Relaxed crystal structures

RbBaBi (Pnma), relaxed in r2SCAN:
{"group": "Pnma", "cell": {"a": 9.412, "b": 5.885, "c": 10.412}, "sites": [["Rb", "4c", 0.0117, 0.25, 0.6814], ["Ba", "4c", 0.1585, 0.25, 0.0851], ["Bi", "4c", 0.2809, 0.25, 0.4042]]}

CsBaBi (P-62m), relaxed in r2SCAN:
{"group": "P-62m", "cell": {"a": 9.367, "c": 5.925}, "sites": [["Cs", "3g", 0.5735, 0, 0.5], ["Ba", "3f", 0.2676, 0, 0], ["Bi", "2c", "1/3", "2/3", 0], ["Bi", "1b", 0, 0, 0.5]]}
